Relaxed point defects in Cu2ZnGeTe2S2 (P1)

Each is one defect in a periodic cell, named by the atoms that it adds and removes. Nearby atoms may have rearranged, and its site needn't be the most stable one. Unless it was free, the lattice is the bulk crystal's, which may come from another functional.

Zn in place of one Te atom (Cu12Ge6S12Te11Zn7, charge -2), relaxed in r2SCAN:
48
Lattice="2.88 -8.4889 -5.6369 2.8847 8.4997 -5.6496 11.3284 0.0032 -0.1005" pbc="T T T"
Cu 5.97 -0.083 -11.02
S 15.699 -1.36 -10.016
Te 12.808 1.483 -9.899
S 10.013 -1.239 -9.843
Zn 7.011 1.65 -9.653
Zn 8.6 0.035 -8.574
Zn 14.484 -0.002 -8.553
Cu 5.475 -2.794 -8.544
Cu 11.12 -2.72 -8.523
Cu 11.099 2.854 -8.519
Cu 5.073 2.885 -8.354
Te 7.369 3.596 -7.623
Te 12.808 4.245 -7.181
S 4.376 -4.169 -7.109
S 10.053 -4.181 -7.123
Te 7.105 -1.475 -7.082
Te 12.854 -1.475 -7.128
S 10.024 1.414 -7.104
S 4.287 1.385 -6.926
Ge 6.039 5.919 -5.915
Ge 11.378 -5.426 -5.719
Cu 8.672 -3.024 -5.733
Ge 11.435 0.221 -5.739
Cu 8.565 2.458 -5.66
Ge 11.398 5.866 -5.698
Cu 8.536 8.291 -5.701
Cu 3.003 -3.102 -5.623
Ge 5.763 0.162 -5.571
Cu 2.933 2.685 -5.587
Ge 5.596 -5.464 -5.515
S 7.281 -4.204 -4.404
S 12.796 -4.202 -4.354
S 12.802 1.475 -4.365
Te 9.937 -1.332 -4.266
Te 9.821 4.292 -4.306
Te 4.371 4.412 -4.314
S 7.177 1.395 -4.203
Te 4.264 -1.402 -4.106
Zn 6.021 -2.967 -2.897
Zn 5.865 2.881 -2.871
Zn 11.577 2.899 -2.918
Zn 11.643 -2.691 -2.829
Cu 2.542 0.074 -2.81
Cu 8.297 0.005 -2.749
S 7.094 -1.423 -1.409
Te 10.033 1.382 -1.379
Te 4.222 1.451 -1.442
S 1.411 -1.227 -1.32

Zn in place of one Te atom (Cu12Ge6S12Te11Zn7, charge -4), loosely relaxed in r2SCAN:
48
Lattice="2.88 -8.4889 -5.6369 2.8847 8.4997 -5.6496 11.3284 0.0032 -0.1005" pbc="T T T"
Cu 11.297 -0.042 -11.263
S 15.664 -1.406 -10.024
S 10.013 -1.351 -9.929
Te 7.164 1.451 -9.949
Te 12.892 1.488 -9.941
Zn 14.48 -0.031 -8.562
Cu 5.46 -2.823 -8.493
Cu 11.038 -2.809 -8.493
Zn 8.717 -0.008 -8.491
Cu 5.506 2.745 -8.503
Cu 11.159 2.446 -8.427
Zn 12.437 4.529 -7.581
S 4.177 -4.224 -7.234
S 9.797 -4.166 -7.175
Te 12.737 -1.428 -7.14
S 4.288 1.472 -7.084
Te 7.148 4.208 -7.148
Te 7.203 -1.594 -7.014
S 9.946 1.329 -6.994
Cu 14.13 3.154 -6.4
Ge 11.488 -5.374 -5.854
Cu 14.233 -3.07 -5.824
Ge 11.391 5.87 -5.839
Ge 5.737 -5.062 -5.653
Ge 5.708 0.172 -5.711
Cu 8.534 2.571 -5.682
Ge 5.78 5.893 -5.664
Cu 2.947 8.172 -5.679
Cu 8.604 -3.22 -5.489
Ge 11.403 0.174 -5.482
S 13 1.687 -4.611
Te 4.154 4.29 -4.392
S 12.945 -4.253 -4.349
S 7.131 1.379 -4.287
Te 9.841 4.347 -4.3
Te 4.285 -1.465 -4.211
Te 10.036 -1.664 -3.888
S 7.749 -4.05 -3.529
Zn 11.593 2.793 -3.12
Cu 2.558 0.07 -2.975
Cu 8.199 -0.078 -2.9
Zn 5.798 2.789 -2.921
Zn 6.055 -2.727 -2.688
Zn 11.819 -3.415 -2.479
Te 10.007 1.257 -1.671
Te 4.11 1.458 -1.477
S 1.513 -1.45 -1.443
S 7.009 -1.183 -1.263

Zn in place of one Te atom (Cu12Ge6S12Te11Zn7, charge -3, atomic moments summing to 0.7 μB), loosely relaxed in r2SCAN:
48
Lattice="2.88 -8.4889 -5.6369 2.8847 8.4997 -5.6496 11.3284 0.0032 -0.1005" pbc="T T T"
Cu 11.275 -0.088 -11.261
S 15.661 -1.446 -10.021
S 9.976 -1.39 -9.905
Te 7.15 1.502 -9.86
Te 12.793 1.48 -9.879
Cu 5.462 -2.903 -8.563
Zn 14.475 -0.047 -8.63
Cu 11.043 -2.838 -8.493
Cu 5.355 2.866 -8.528
Zn 8.668 -0.056 -8.445
Cu 11.065 2.49 -8.376
Zn 12.535 4.509 -7.581
S 4.219 -4.274 -7.241
Te 12.748 -1.448 -7.188
S 4.203 1.454 -7.171
Te 7.123 4.189 -7.171
S 9.947 -4.244 -7.071
Te 7.192 -1.698 -7.064
S 9.931 1.317 -6.917
Cu 14.593 3.445 -6.861
Cu 2.975 -3.06 -5.788
Ge 11.419 5.817 -5.833
Ge 11.388 -5.468 -5.743
Ge 5.761 0.206 -5.699
Ge 5.757 5.863 -5.666
Ge 5.76 -5.081 -5.624
Ge 11.428 0.128 -5.586
Cu 8.498 2.593 -5.645
Cu 2.955 8.217 -5.597
Cu 8.635 -3.193 -5.536
S 12.867 -4.212 -4.533
S 12.81 1.427 -4.385
Te 4.173 4.214 -4.42
Te 9.849 4.333 -4.299
Te 4.287 -1.489 -4.195
S 7.207 1.412 -4.183
Te 9.996 -1.466 -4.099
S 7.839 -3.976 -3.507
Zn 11.492 2.768 -3.023
Cu 2.573 -0.012 -2.88
Zn 5.847 2.763 -2.876
Cu 8.208 -0.052 -2.789
Zn 11.777 -3.115 -2.734
Zn 6.055 -2.74 -2.696
Te 9.923 1.324 -1.489
Te 4.128 1.452 -1.463
S 1.498 -1.39 -1.38
S 7.03 -1.233 -1.231

Zn in place of one Te atom (Cu12Ge6S12Te11Zn7, charge -5, atomic moments summing to 0.7 μB), loosely relaxed in r2SCAN:
48
Lattice="2.88 -8.4889 -5.6369 2.8847 8.4997 -5.6496 11.3284 0.0032 -0.1005" pbc="T T T"
Cu 11.353 0.014 -11.265
S 15.655 -1.411 -10.036
S 10.03 -1.301 -9.966
Te 12.958 1.555 -9.976
Te 7.188 1.423 -9.936
Zn 14.431 -0.05 -8.592
Cu 5.453 -2.831 -8.523
Cu 11.027 -2.786 -8.532
Zn 8.757 -0.005 -8.48
Cu 11.257 2.393 -8.36
Cu 5.602 2.65 -8.377
Zn 12.447 4.522 -7.637
S 9.469 -3.991 -7.441
S 4.188 -4.219 -7.232
Te 12.75 -1.482 -7.128
S 4.295 1.401 -7.054
Te 7.185 4.223 -7.074
Te 7.172 -1.584 -7.022
S 9.959 1.319 -6.963
Cu 14.136 3.144 -6.531
Ge 11.491 -5.034 -5.864
Ge 11.407 5.846 -5.856
Cu 2.941 -3.095 -5.664
Ge 5.712 0.141 -5.701
Ge 5.761 5.909 -5.652
Cu 2.918 8.194 -5.697
Ge 5.743 -5.066 -5.647
Cu 8.559 2.562 -5.641
Cu 8.556 -3.286 -5.484
Ge 11.416 0.13 -5.459
S 12.992 1.653 -4.563
Te 4.056 4.276 -4.497
S 7.112 1.356 -4.3
Te 9.868 4.345 -4.28
S 13.128 -4.307 -4.204
Te 4.309 -1.458 -4.182
Te 10 -1.739 -3.92
S 7.696 -4.137 -3.531
Zn 11.577 2.753 -3.063
Zn 5.701 2.797 -3.017
Cu 8.251 -0.064 -2.881
Cu 2.532 0.063 -2.94
Zn 6.075 -2.747 -2.665
Zn 11.853 -3.417 -2.526
Te 9.952 1.355 -1.577
Te 4.111 1.457 -1.477
S 1.487 -1.44 -1.447
S 7.036 -1.186 -1.267

Zn in place of one Ge atom (Cu12Ge5S12Te12Zn7, charge -2), loosely relaxed in r2SCAN:
48
Lattice="2.88 -8.4889 -5.6369 2.8847 8.4997 -5.6496 11.3284 0.0032 -0.1005" pbc="T T T"
S 15.682 -1.379 -10.039
S 10.018 -1.394 -9.939
Te 7.122 1.495 -9.887
Te 12.797 1.468 -9.894
Zn 14.51 0.026 -8.555
Cu 5.413 -2.796 -8.507
Cu 11.108 -2.822 -8.528
Zn 8.735 0.048 -8.536
Cu 5.427 2.798 -8.488
Cu 11.117 2.837 -8.491
Te 12.787 -1.43 -7.174
Te 7.109 4.222 -7.174
S 4.315 -4.175 -7.081
S 10.018 -4.209 -7.071
Te 7.137 -1.489 -7.113
S 10.004 1.448 -7.081
Te 12.833 4.209 -7.149
S 4.345 1.446 -6.991
Cu 14.218 -3.103 -5.771
Ge 11.39 -5.463 -5.715
Zn 5.732 -5.359 -5.667
Cu 8.574 -3.099 -5.652
Ge 5.734 0.159 -5.666
Ge 11.394 0.222 -5.714
Cu 8.537 2.589 -5.735
Ge 5.747 5.863 -5.671
Ge 11.399 5.862 -5.724
Cu 8.546 8.259 -5.709
Cu 2.922 2.583 -5.594
Cu 2.933 8.273 -5.646
S 12.8 -4.246 -4.358
S 7.185 -4.227 -4.251
Te 9.925 -1.365 -4.256
S 7.145 1.41 -4.335
S 12.809 1.412 -4.336
Te 9.887 4.281 -4.301
Te 4.251 -1.419 -4.221
Te 4.28 4.3 -4.186
Zn 6.017 -2.836 -2.882
Zn 11.626 -2.814 -2.895
Cu 8.218 0.006 -2.882
Zn 11.631 2.895 -2.902
Cu 2.621 0.006 -2.827
Zn 5.929 2.765 -2.817
Te 9.91 1.39 -1.55
Te 4.253 1.397 -1.451
S 1.481 -1.371 -1.381
S 7.134 -1.372 -1.409

Zn in place of one Ge atom (Cu12Ge5S12Te12Zn7, charge -1, atomic moments summing to 0.8 μB), loosely relaxed in r2SCAN:
48
Lattice="2.88 -8.4889 -5.6369 2.8847 8.4997 -5.6496 11.3284 0.0032 -0.1005" pbc="T T T"
S 10.012 -1.404 -9.952
S 15.686 -1.379 -10.043
Te 7.123 1.506 -9.883
Te 12.771 1.468 -9.904
Zn 14.496 0.011 -8.56
Cu 5.41 -2.783 -8.499
Cu 11.109 -2.818 -8.528
Zn 8.74 0.044 -8.545
Cu 5.434 2.802 -8.482
Cu 11.132 2.848 -8.479
Te 12.788 -1.444 -7.174
Te 7.119 4.212 -7.172
S 4.328 -4.169 -7.081
S 10.004 -4.203 -7.076
Te 7.139 -1.476 -7.115
S 10.009 1.449 -7.085
Te 12.839 4.207 -7.144
S 4.334 1.441 -7.005
Ge 11.382 -5.456 -5.721
Zn 5.743 -5.367 -5.662
Cu 2.895 -3.117 -5.665
Cu 8.562 -3.091 -5.659
Ge 5.731 0.166 -5.666
Ge 11.4 0.214 -5.714
Cu 8.548 2.582 -5.729
Ge 5.74 5.848 -5.68
Ge 11.391 5.853 -5.72
Cu 8.547 8.25 -5.709
Cu 2.923 2.575 -5.596
Cu 2.928 8.286 -5.641
S 12.793 -4.248 -4.353
Te 9.915 -1.362 -4.261
S 7.146 1.415 -4.33
S 12.818 1.411 -4.329
Te 9.883 4.278 -4.294
S 7.204 -4.224 -4.242
Te 4.255 -1.423 -4.221
Te 4.259 4.304 -4.19
Zn 6.018 -2.837 -2.877
Zn 11.616 -2.809 -2.9
Cu 8.229 0.015 -2.876
Zn 11.638 2.901 -2.906
Cu 2.629 -0.005 -2.821
Zn 5.924 2.771 -2.828
Te 9.919 1.399 -1.548
S 1.471 -1.363 -1.372
S 7.138 -1.367 -1.412
Te 4.261 1.392 -1.45

Ge in place of one S atom (Cu12Ge7S11Te12Zn6, charge -2), loosely relaxed in r2SCAN:
48
Lattice="2.88 -8.4889 -5.6369 2.8847 8.4997 -5.6496 11.3284 0.0032 -0.1005" pbc="T T T"
S 15.707 -1.434 -10.036
S 9.966 -1.385 -9.938
Te 12.856 1.442 -9.858
Te 7.097 1.469 -9.944
Cu 11.126 -2.782 -8.574
Cu 5.396 -2.847 -8.467
Zn 14.557 -0.025 -8.549
Zn 8.752 0.076 -8.528
Cu 5.488 2.849 -8.502
Cu 11.166 2.684 -8.425
S 10.077 -4.247 -7.169
Te 7.111 -1.472 -7.156
Te 12.775 -1.413 -7.173
Te 7.148 4.292 -7.187
S 4.279 -4.225 -7.062
Te 12.816 4.186 -7.143
S 9.989 1.42 -7.045
S 4.387 1.454 -7.04
Cu 8.644 -3.114 -5.833
Cu 14.219 -3.071 -5.763
Ge 11.383 5.882 -5.754
Cu 14.221 8.242 -5.787
Ge 11.395 -5.484 -5.732
Ge 5.715 0.155 -5.667
Cu 8.509 2.6 -5.742
Ge 5.712 5.847 -5.683
Ge 5.798 -5.289 -5.583
Ge 11.365 0.197 -5.62
Cu 2.965 2.574 -5.647
Cu 8.502 8.319 -5.631
S 12.797 -4.244 -4.382
S 12.836 1.487 -4.351
Te 9.819 -1.474 -4.284
S 7.123 1.404 -4.343
Te 9.888 4.301 -4.329
Te 4.188 -1.351 -4.201
Te 4.255 4.281 -4.184
Ge 7.392 -4.171 -4.144
Zn 11.59 2.867 -2.951
Zn 11.569 -2.852 -2.923
Zn 6.034 -2.713 -2.887
Cu 8.188 -0.022 -2.901
Cu 2.53 0.042 -2.815
Zn 5.917 2.768 -2.843
Te 9.901 1.361 -1.59
S 1.435 -1.402 -1.416
Te 4.205 1.398 -1.447
S 7.097 -1.274 -1.326

Ge in place of one S atom (Cu12Ge7S11Te12Zn6, charge -1, atomic moments summing to 0.6 μB), relaxed in r2SCAN:
48
Lattice="2.88 -8.4889 -5.6369 2.8847 8.4997 -5.6496 11.3284 0.0032 -0.1005" pbc="T T T"
S 9.981 -1.393 -9.953
S 15.676 -1.397 -10.005
Te 7.104 1.468 -9.93
Te 12.779 1.49 -9.89
Cu 11.145 -2.783 -8.589
Zn 14.489 0.021 -8.551
Cu 5.39 -2.819 -8.464
Zn 8.761 0.052 -8.535
Cu 5.456 2.821 -8.502
Cu 11.183 2.783 -8.375
S 10.096 -4.243 -7.186
Te 12.785 -1.431 -7.173
S 4.29 -4.225 -7.061
Te 7.121 -1.475 -7.142
S 9.978 1.435 -7.057
Te 7.1 4.239 -7.141
Te 12.837 4.241 -7.139
S 4.359 1.442 -7.025
Cu 8.713 -3.068 -5.846
Cu 14.214 8.243 -5.77
Ge 11.396 -5.475 -5.74
Cu 2.893 -3.084 -5.657
Ge 5.706 0.143 -5.657
Ge 11.396 0.214 -5.688
Cu 8.507 2.583 -5.711
Ge 5.701 5.852 -5.671
Ge 11.382 5.888 -5.721
Cu 8.498 8.31 -5.668
Ge 5.776 -5.331 -5.612
Cu 2.95 2.586 -5.638
S 12.795 -4.253 -4.38
S 12.837 1.44 -4.372
Te 9.889 -1.384 -4.302
S 7.107 1.392 -4.328
Te 9.905 4.274 -4.313
Ge 7.388 -4.099 -4.245
Te 4.234 -1.427 -4.186
Te 4.235 4.297 -4.178
Zn 11.601 -2.817 -2.946
Cu 2.549 -0.009 -2.853
Cu 8.191 -0.025 -2.898
Zn 11.609 2.835 -2.935
Zn 6.013 -2.825 -2.775
Zn 5.907 2.783 -2.846
Te 9.899 1.352 -1.571
Te 4.185 1.385 -1.482
S 1.442 -1.392 -1.398
S 7.108 -1.307 -1.343

Ge in place of one Te atom (Cu12Ge7S12Te11Zn6, charge -2), loosely relaxed in r2SCAN:
48
Lattice="2.88 -8.4889 -5.6369 2.8847 8.4997 -5.6496 11.3284 0.0032 -0.1005" pbc="T T T"
Cu 5.779 0.012 -11.083
S 15.674 -1.392 -9.999
Te 12.793 1.461 -9.915
S 10.074 -1.313 -9.807
Ge 7.171 1.562 -9.687
Cu 5.213 2.582 -8.699
Zn 8.834 0.222 -8.629
Cu 5.475 -2.826 -8.505
Cu 11.143 -2.812 -8.493
Zn 14.464 -0.009 -8.543
Cu 11.124 2.873 -8.542
Te 7.21 3.679 -7.596
Te 7.136 -1.381 -7.185
Te 12.809 4.251 -7.185
S 9.998 -4.192 -7.106
Te 12.836 -1.482 -7.115
S 4.375 -4.199 -7.038
S 4.285 1.406 -6.975
S 10.103 1.461 -7.037
Ge 6.019 5.916 -5.864
Cu 8.581 -2.994 -5.777
Ge 11.347 -5.422 -5.723
Ge 11.448 0.216 -5.701
Cu 8.527 2.506 -5.725
Ge 11.381 5.869 -5.721
Cu 8.543 8.226 -5.693
Cu 2.947 -3.13 -5.595
Ge 5.718 0.15 -5.646
Cu 2.922 2.65 -5.606
Ge 5.627 -5.531 -5.533
S 7.224 -4.234 -4.423
S 12.737 -4.218 -4.339
Te 9.907 -1.335 -4.271
S 7.108 1.406 -4.286
S 12.827 1.454 -4.34
Te 9.851 4.277 -4.323
Te 4.343 4.39 -4.314
Te 4.248 -1.41 -4.13
Zn 5.97 -2.997 -2.907
Zn 5.841 2.869 -2.884
Zn 11.599 2.892 -2.914
Zn 11.625 -2.668 -2.809
Cu 2.528 0.017 -2.787
Cu 8.189 -0.005 -2.84
Te 9.9 1.411 -1.512
S 7.071 -1.443 -1.449
Te 4.222 1.4 -1.437
S 1.396 -1.221 -1.252

Ge in place of one Te atom (Cu12Ge7S12Te11Zn6, charge -1, atomic moments summing to 0.7 μB), relaxed in r2SCAN:
48
Lattice="2.88 -8.4889 -5.6369 2.8847 8.4997 -5.6496 11.3284 0.0032 -0.1005" pbc="T T T"
Cu 5.819 0.012 -11.092
S 15.69 -1.384 -10.006
S 10.003 -1.322 -9.905
Te 12.799 1.456 -9.924
Ge 7.142 1.597 -9.684
Zn 8.793 0.191 -8.574
Cu 5.216 2.656 -8.628
Cu 11.127 2.855 -8.554
Cu 5.457 -2.797 -8.479
Cu 11.103 -2.767 -8.541
Zn 14.469 -0.008 -8.549
Te 7.258 3.73 -7.533
Te 7.142 -1.388 -7.162
Te 12.805 4.233 -7.186
S 10.016 -4.186 -7.119
Te 12.822 -1.484 -7.143
S 4.383 -4.212 -7.037
S 4.295 1.404 -6.975
S 10.106 1.447 -7.045
Cu 8.6 -3.015 -5.767
Ge 5.89 5.855 -5.829
Ge 11.357 -5.428 -5.731
Ge 11.455 0.207 -5.704
Cu 8.563 2.499 -5.695
Ge 11.395 5.868 -5.724
Cu 8.541 8.235 -5.718
Cu 2.945 -3.119 -5.621
Ge 5.729 0.16 -5.63
Cu 2.922 2.643 -5.606
Ge 5.641 -5.525 -5.539
S 7.228 -4.242 -4.419
S 12.746 -4.211 -4.355
Te 9.906 -1.336 -4.278
S 7.122 1.41 -4.274
S 12.832 1.442 -4.343
Te 9.86 4.297 -4.311
Te 4.295 4.361 -4.269
Te 4.246 -1.409 -4.15
Zn 5.995 -2.958 -2.924
Zn 5.863 2.863 -2.868
Zn 11.605 2.885 -2.921
Zn 11.602 -2.694 -2.831
Cu 2.537 0.01 -2.79
Cu 8.206 -0.006 -2.837
Te 9.918 1.398 -1.508
S 7.086 -1.437 -1.444
Te 4.216 1.402 -1.447
S 1.403 -1.245 -1.274

Ge in place of one Cu atom (Cu11Ge7S12Te12Zn6, charge +3), loosely relaxed in r2SCAN:
48
Lattice="2.88 -8.4889 -5.6369 2.8847 8.4997 -5.6496 11.3284 0.0032 -0.1005" pbc="T T T"
S 10.006 -1.424 -9.97
S 15.664 -1.4 -10.018
Te 12.844 1.432 -9.961
Te 7.092 1.46 -9.866
Zn 8.772 -0.023 -8.569
Cu 5.414 -2.797 -8.479
Cu 11.053 -2.84 -8.539
Cu 5.43 2.849 -8.492
Ge 11.246 2.891 -8.519
Zn 14.538 -0.06 -8.436
Te 12.769 -1.497 -7.189
S 9.956 -4.188 -7.08
Te 7.127 -1.467 -7.119
S 10.011 1.454 -7.09
Te 7.111 4.209 -7.146
Te 12.897 4.264 -7.065
S 4.373 -4.208 -7.016
S 4.382 1.448 -7.032
Ge 11.426 -5.363 -5.78
Cu 14.212 8.247 -5.757
Ge 5.698 -5.565 -5.735
Cu 2.913 -3.092 -5.662
Cu 8.55 -3.066 -5.67
Ge 5.748 0.198 -5.661
Ge 11.493 0.164 -5.671
Cu 8.571 2.602 -5.736
Ge 5.72 5.857 -5.692
Cu 8.513 8.249 -5.704
Cu 2.957 2.509 -5.61
Ge 11.284 5.906 -5.64
S 12.823 -4.229 -4.366
S 7.145 -4.197 -4.287
Te 9.886 -1.329 -4.261
S 7.165 1.428 -4.348
S 12.829 1.422 -4.338
Te 4.252 -1.379 -4.231
Te 4.222 4.312 -4.227
Te 9.872 4.26 -4.236
Zn 11.68 -2.735 -3.012
Cu 8.205 0.04 -2.879
Zn 5.949 2.839 -2.918
Zn 11.623 2.85 -2.893
Zn 5.886 -2.753 -2.772
Cu 2.552 -0.043 -2.842
Te 4.263 1.344 -1.546
Te 9.892 1.387 -1.531
S 1.448 -1.374 -1.374
S 7.129 -1.33 -1.411

Ge in place of one Cu atom (Cu11Ge7S12Te12Zn6, charge +1), loosely relaxed in r2SCAN:
48
Lattice="2.88 -8.4889 -5.6369 2.8847 8.4997 -5.6496 11.3284 0.0032 -0.1005" pbc="T T T"
S 15.671 -1.394 -10.059
S 10.045 -1.414 -9.966
Te 7.222 1.504 -9.857
Te 12.83 1.479 -9.907
Ge 10.792 2.887 -8.607
Cu 5.41 -2.807 -8.527
Cu 11.106 -2.819 -8.546
Zn 8.896 0.007 -8.509
Zn 14.534 -0.015 -8.495
Cu 5.476 2.809 -8.492
Te 12.799 -1.482 -7.179
Te 7.089 -1.372 -7.24
Te 7.17 4.184 -7.158
S 4.304 -4.18 -7.089
S 10.035 -4.209 -7.11
Te 12.788 4.14 -7.138
S 4.367 1.464 -7.02
S 10.009 1.215 -6.808
Cu 8.682 -2.894 -5.877
Ge 5.71 -5.368 -5.747
Ge 11.432 -5.417 -5.736
Cu 2.906 -3.079 -5.654
Ge 5.742 0.202 -5.664
Cu 8.558 2.572 -5.664
Ge 5.767 5.829 -5.67
Ge 11.347 5.867 -5.722
Cu 8.569 8.276 -5.69
Ge 11.469 0.048 -5.555
Cu 2.917 2.505 -5.599
Cu 2.954 8.277 -5.634
S 7.035 -3.857 -4.639
S 12.851 -4.26 -4.353
S 7.145 1.4 -4.293
S 12.817 1.389 -4.302
Te 9.899 4.286 -4.267
Te 4.185 -1.319 -4.228
Te 4.244 4.284 -4.224
Te 9.917 -1.466 -4.146
Zn 11.662 -2.893 -2.873
Zn 5.876 -2.735 -2.884
Cu 8.222 0 -2.86
Zn 5.937 2.825 -2.869
Zn 11.582 2.828 -2.921
Cu 2.552 -0.011 -2.752
Te 4.252 1.402 -1.462
Te 9.914 1.367 -1.514
S 7.108 -1.368 -1.427
S 1.469 -1.427 -1.348

Ge in place of one Cu atom (Cu11Ge7S12Te12Zn6, charge +2, atomic moments summing to 0.7 μB), loosely relaxed in r2SCAN:
48
Lattice="2.88 -8.4889 -5.6369 2.8847 8.4997 -5.6496 11.3284 0.0032 -0.1005" pbc="T T T"
S 10.027 -1.415 -9.967
S 15.666 -1.393 -10.038
Te 7.165 1.49 -9.858
Te 12.837 1.47 -9.928
Cu 11.094 -2.827 -8.553
Cu 5.41 -2.812 -8.517
Zn 8.835 -0.012 -8.53
Zn 14.533 -0.024 -8.473
Cu 5.453 2.836 -8.491
Ge 11.015 2.914 -8.539
Te 12.79 -1.49 -7.187
Te 7.095 -1.424 -7.188
S 4.331 -4.201 -7.065
S 10.006 -4.192 -7.105
Te 7.145 4.191 -7.15
Te 12.87 4.208 -7.096
S 4.378 1.46 -7.022
S 9.999 1.292 -6.909
Ge 11.428 -5.389 -5.756
Cu 8.615 -2.971 -5.792
Ge 5.702 -5.456 -5.745
Cu 2.913 -3.084 -5.669
Ge 5.739 0.198 -5.657
Cu 8.557 2.571 -5.692
Ge 5.749 5.844 -5.68
Ge 11.329 5.882 -5.69
Cu 8.549 8.267 -5.692
Ge 11.472 0.089 -5.61
Cu 2.934 2.498 -5.596
Cu 2.924 8.269 -5.639
S 7.057 -3.992 -4.527
S 12.844 -4.241 -4.367
S 7.151 1.403 -4.31
S 12.812 1.397 -4.321
Te 9.89 4.272 -4.265
Te 9.906 -1.411 -4.193
Te 4.199 -1.341 -4.23
Te 4.246 4.289 -4.222
Zn 11.686 -2.82 -2.931
Cu 8.216 0.012 -2.862
Zn 5.949 2.827 -2.882
Zn 11.593 2.833 -2.914
Zn 5.866 -2.741 -2.843
Cu 2.551 -0.015 -2.786
Te 4.259 1.377 -1.496
Te 9.901 1.377 -1.518
S 1.464 -1.395 -1.354
S 7.116 -1.359 -1.421

Ge in place of one Zn atom (Cu12Ge7S12Te12Zn5, charge +2), loosely relaxed in r2SCAN:
48
Lattice="2.88 -8.4889 -5.6369 2.8847 8.4997 -5.6496 11.3284 0.0032 -0.1005" pbc="T T T"
S 15.677 -1.401 -10.02
S 10.058 -1.399 -9.948
Te 7.132 1.438 -9.85
Te 12.781 1.457 -9.913
Zn 14.498 0.028 -8.551
Cu 5.411 -2.822 -8.497
Cu 11.105 -2.818 -8.498
Zn 8.864 0.018 -8.495
Cu 5.434 2.809 -8.507
Cu 11.109 2.862 -8.525
Te 7.13 -1.467 -7.157
Te 12.808 -1.439 -7.16
Te 12.807 4.211 -7.184
S 10.032 1.458 -7.069
Te 7.104 4.199 -7.11
S 4.334 -4.213 -7.04
S 10.01 -4.188 -7.037
S 4.36 1.467 -7.01
Cu 14.205 -3.121 -5.757
Ge 5.667 -5.491 -5.694
Ge 11.39 -5.465 -5.714
Cu 8.544 -3.063 -5.669
Ge 5.8 0.232 -5.716
Ge 11.402 0.204 -5.709
Cu 8.595 2.59 -5.694
Ge 11.416 5.81 -5.689
Cu 2.891 8.25 -5.655
Cu 8.571 8.25 -5.726
Cu 2.9 2.592 -5.642
Ge 5.711 5.932 -5.637
S 12.79 -4.249 -4.353
S 12.824 1.419 -4.364
S 7.133 -4.227 -4.287
Te 4.198 -1.366 -4.267
Te 9.916 -1.362 -4.259
S 7.146 1.446 -4.324
Te 4.257 4.303 -4.228
Te 9.899 4.287 -4.243
Ge 5.87 -2.803 -2.871
Zn 11.61 -2.812 -2.907
Cu 8.2 0.001 -2.912
Zn 11.604 2.812 -2.919
Zn 5.966 2.886 -2.858
Cu 2.557 0.018 -2.814
S 7.102 -1.373 -1.47
Te 4.26 1.403 -1.494
Te 9.886 1.363 -1.54
S 1.465 -1.361 -1.381

Zn in place of one Cu atom (Cu23Ge12S24Te24Zn13, charge +1), relaxed in r2SCAN:
96
Lattice="8.5489 8.5013 -5.6999 5.5621 -5.6706 11.1902 5.7631 -5.6521 -11.2822" pbc="T T T"
S 12.912 1.423 -15.602
Te 15.673 1.383 -12.825
Ge 8.642 -2.661 -11.267
Cu 11.451 -0.233 -11.345
Cu 11.449 5.428 -11.34
S 15.694 -1.409 -10.009
S 10.028 4.257 -9.954
S 10.047 -1.404 -9.947
Te 12.784 1.467 -9.911
Te 7.119 -4.218 -9.842
Zn 14.492 0.012 -8.576
Zn 8.838 -5.659 -8.488
Cu 5.456 -2.82 -8.464
Cu 11.114 -2.821 -8.518
Zn 8.868 -0.017 -8.465
Cu 11.11 2.85 -8.526
Te 18.461 -1.466 -7.233
Te 12.797 -1.445 -7.18
Te 12.792 4.22 -7.182
S 10.011 -4.2 -7.07
Te 7.13 -1.448 -7.113
S 10.016 1.469 -7.069
S 4.344 -4.202 -7.018
Cu 14.225 -3.065 -5.75
Cu 14.219 2.591 -5.759
Ge 5.729 -5.471 -5.669
Ge 11.395 -5.461 -5.722
Cu 8.563 -3.08 -5.694
Ge 5.729 0.206 -5.659
Ge 11.402 0.201 -5.722
Cu 8.561 2.591 -5.698
Cu 8.567 8.241 -5.702
S 12.809 -4.236 -4.363
S 12.812 1.421 -4.368
Te 9.896 -7.035 -4.274
S 7.137 -4.242 -4.313
Te 9.897 -1.361 -4.274
Te 15.57 -1.373 -4.31
S 7.145 1.423 -4.309
Te 9.904 4.285 -4.262
Te 4.234 -1.368 -4.208
Zn 17.292 -2.819 -2.969
Zn 11.581 -8.495 -2.934
Cu 8.202 -5.679 -2.9
Cu 13.888 -5.642 -2.934
Zn 5.939 -2.821 -2.865
Zn 11.64 -2.774 -2.95
Cu 8.222 0.017 -2.879
Cu 13.893 0.019 -2.938
Zn 11.617 2.842 -2.921
Zn 5.958 2.852 -2.86
Cu 8.222 5.667 -2.888
Cu 2.552 0.009 -2.826
Te 15.58 -4.289 -1.593
Te 9.872 -4.231 -1.585
Te 15.581 1.379 -1.582
S 12.815 -7.066 -1.49
S 12.79 -1.357 -1.483
Te 4.247 1.376 -1.491
Te 9.911 1.383 -1.538
S 7.112 -7.039 -1.435
S 1.467 -1.38 -1.375
S 7.131 -1.38 -1.436
S 7.134 4.287 -1.428
Ge 14.204 -2.608 -0.159
Ge 8.484 -8.326 -0.107
Zn 11.347 -5.841 -0.097
Cu 5.679 -0.254 -0.06
Cu 11.34 -0.234 -0.111
Ge 8.513 3.021 -0.075
Cu 11.342 5.408 -0.12
Ge 2.843 -2.644 -0.016
Ge 8.486 -2.61 -0.035
S 9.896 -7.093 1.307
S 4.261 -1.418 1.332
S 9.932 -1.402 1.287
Te 12.688 1.451 1.324
Te 7.004 -4.216 1.385
Te 12.735 -4.163 1.387
Te 7.02 1.445 1.374
Cu 10.991 -2.794 2.737
Zn 8.728 0.019 2.74
Zn 14.396 0.017 2.681
Cu 11.003 2.828 2.698
Zn 8.712 -5.622 2.765
Cu 5.336 -2.822 2.77
Te 7.032 -1.459 4.111
Te 12.696 -1.443 4.075
S 4.245 -4.215 4.212
S 9.912 -4.195 4.177
S 9.911 1.459 4.165
Cu 8.453 -3.077 5.545
Ge 11.281 0.195 5.525
Ge 5.624 -5.474 5.569
S 7.041 -4.255 6.928
Te 9.799 -1.388 6.98
